Relaxed surfaces of BiScSe2 (R-3m)

Miller indices refer to the conventional cell with roughly a = 3.8 Å, c = 26.7 Å. A slab's termination, or an adsorbate's site, needn't be the most stable one. Unless it was free, the lattice is the bulk crystal's, which may come from another functional.

A (01-12) slab (5 Bi, 5 Sc and 10 Se atoms), relaxed in r2SCAN+rVV10 with the first 6 atoms held:
20
Lattice="3.7746 0 0 0 9.0839 0 0 0 28.9725" pbc="T T F"
Se 1.887 0.437 12.002
Se 0 3.158 13.797
Sc 1.887 1.405 14.486
Bi 0 5.947 14.486
Se 0 8.736 15.176
Se 1.887 2.373 16.97
Se 0 5.117 7.471
Sc 1.887 3.441 8.323
Se 0 1.588 8.619
Bi 0 7.369 9.007
Se 1.887 3.973 10.819
Sc 0 2.152 11.262
Bi 1.887 6.7 11.526
Bi 1.887 5.193 17.447
Sc 0 0.658 17.711
Se 1.887 7.921 18.153
Bi 0 4.525 19.966
Se 0 1.222 20.354
Sc 1.887 8.452 20.65
Se 0 6.777 21.501

A (0 1 -1 11) slab (14 Bi, 14 Sc and 28 Se atoms), relaxed in r2SCAN+rVV10 with the first 22 atoms held:
56
Lattice="7.5493 0 0 1.8873 14.8806 0 0 0 28.4607" pbc="T T F"
Se 3.775 13.95 11.702
Se 7.549 13.95 11.702
Sc 3.775 0.858 12.293
Sc 7.549 0.858 12.293
Se 1.887 2.646 12.885
Se 5.662 2.646 12.885
Bi 3.775 6.981 13.262
Bi 7.549 6.981 13.262
Se 1.887 11.317 13.639
Se 5.662 11.317 13.639
Sc 3.775 13.105 14.23
Sc 7.549 13.105 14.23
Se 3.775 0.013 14.822
Se 7.549 0.013 14.822
Bi 1.887 4.348 15.199
Bi 5.662 4.348 15.199
Se 3.775 8.684 15.576
Se 7.549 8.684 15.576
Sc 1.887 10.472 16.168
Sc 5.662 10.472 16.168
Se 3.775 12.26 16.759
Se 7.549 12.26 16.759
Se 1.878 4.725 7.858
Se 5.666 4.725 7.857
Bi 1.871 14.429 7.999
Sc 3.771 6.348 8.691
Sc 7.547 6.329 8.763
Se 1.887 8.274 8.92
Se 5.655 8.263 8.934
Bi 3.401 12.312 9.568
Bi 7.931 12.294 9.583
Se 3.773 1.678 9.729
Se 7.544 1.657 9.727
Sc 1.958 3.483 10.212
Sc 5.584 3.487 10.213
Se 3.77 5.258 11.03
Se 7.548 5.173 11.061
Bi 2.013 9.132 11.529
Bi 5.53 9.098 11.535
Bi 3.907 2.232 16.926
Bi 7.424 2.198 16.932
Se 5.667 6.072 17.431
Se 1.889 6.157 17.4
Sc 3.853 7.843 18.248
Sc 7.479 7.847 18.249
Se 1.892 9.672 18.734
Se 5.664 9.652 18.732
Bi 3.393 13.916 18.878
Bi 7.923 13.898 18.893
Se 3.781 3.066 19.527
Se 7.549 3.056 19.54
Sc 1.89 5.001 19.697
Sc 5.665 4.982 19.77
Bi 1.904 11.781 20.462
Se 3.771 6.604 20.603
Se 7.558 6.605 20.602

A (01-15) slab (12 Bi, 12 Sc and 24 Se atoms), relaxed in r2SCAN+rVV10 with the first 22 atoms held:
48
Lattice="3.7746 0 0 0 20.7317 0 0 0 31.5859" pbc="T T F"
Se 1.887 0.726 11.741
Se 0 11.092 11.741
Bi 1.887 6.93 13.012
Bi 0 17.295 13.012
Se 0 2.767 14.283
Se 1.887 13.133 14.283
Sc 1.887 0.888 14.402
Sc 0 11.253 14.402
Se 1.887 9.374 14.522
Se 0 19.74 14.522
Bi 0 5.211 15.793
Bi 1.887 15.577 15.793
Se 1.887 1.049 17.064
Se 0 11.415 17.064
Sc 1.887 9.535 17.183
Sc 0 19.901 17.183
Se 0 7.656 17.303
Se 1.887 18.022 17.303
Bi 1.887 3.493 18.574
Bi 0 13.859 18.574
Se 1.887 9.697 19.845
Se 0 20.062 19.845
Bi 0 20.448 8.224
Se 1.887 16.914 8.342
Se 0 6.174 8.597
Se 0 2.445 8.826
Se 1.887 13.245 8.828
Sc 1.887 4.434 8.995
Sc 0 15.062 9.014
Bi 1.887 18.817 10.339
Bi 0 8.252 10.632
Se 1.887 4.441 11.545
Sc 1.887 12.955 11.486
Sc 0 2.538 11.647
Se 0 14.869 11.587
Sc 1.887 18.251 19.939
Se 1.887 5.92 19.998
Se 0 16.348 20.041
Sc 0 7.834 20.1
Bi 1.887 12.537 20.954
Bi 0 1.972 21.247
Sc 1.887 5.727 22.572
Sc 0 16.355 22.591
Se 0 7.543 22.758
Se 1.887 18.343 22.76
Se 1.887 14.615 22.989
Se 0 3.874 23.244
Bi 1.887 0.34 23.362

A (01-18) slab (7 Bi, 7 Sc and 14 Se atoms), relaxed in r2SCAN+rVV10 with the first 12 atoms held:
28
Lattice="3.7746 0 0 0 12.3998 0 0 0 29.4586" pbc="T T F"
Se 0 9.847 12.1
Bi 1.887 5.506 12.404
Sc 1.887 11.706 12.404
Se 0 1.164 12.709
Se 1.887 7.549 14.424
Bi 0 3.208 14.729
Sc 0 9.407 14.729
Se 1.887 11.266 15.034
Se 0 5.251 16.749
Bi 1.887 0.909 17.054
Sc 1.887 7.109 17.054
Se 0 8.968 17.359
Se 0 2.467 7.405
Se 0 6.151 7.793
Sc 1.887 4.214 7.994
Bi 1.887 9.601 8.39
Se 1.887 12.054 9.671
Sc 0 1.602 9.905
Bi 0 7.632 10.171
Se 1.887 3.403 10.454
Se 1.887 3.012 19.005
Bi 0 11.183 19.288
Sc 0 4.813 19.554
Se 1.887 6.761 19.787
Bi 1.887 9.214 21.068
Sc 1.887 2.201 21.465
Se 0 0.265 21.665
Se 0 3.948 22.054
